Relaxed structures: P63/mmc Co(0001) on Fd-3m C(111)

1 cell of Co(0001) on 1 of C(111), with [1-210] along [10-1]; the film is strained by +2.0% and +2.0% in the plane and −2.2% along its normal. The learned potential PET-MAD placed the film on the substrate, for up to three pairs of terminations. DFT then relaxed up to 6 Å on each side of the interface, with the rest of the substrate held and the rest of the film rigid, and the same atoms of each slab alone.

The strained slab of P63/mmc Co(0001) alone (Co6), relaxed in r2SCAN+rVV10:
6
Lattice="2.5165 0 0 -1.2582 2.1793 0 0 0 23.04" pbc="T T F"
Co 0 1.454 6.622
Co 1.268 0.722 8.517
Co -0.011 1.46 10.554
Co 1.255 0.729 12.498
Co -0.003 1.455 14.455
Co 1.255 0.729 16.411
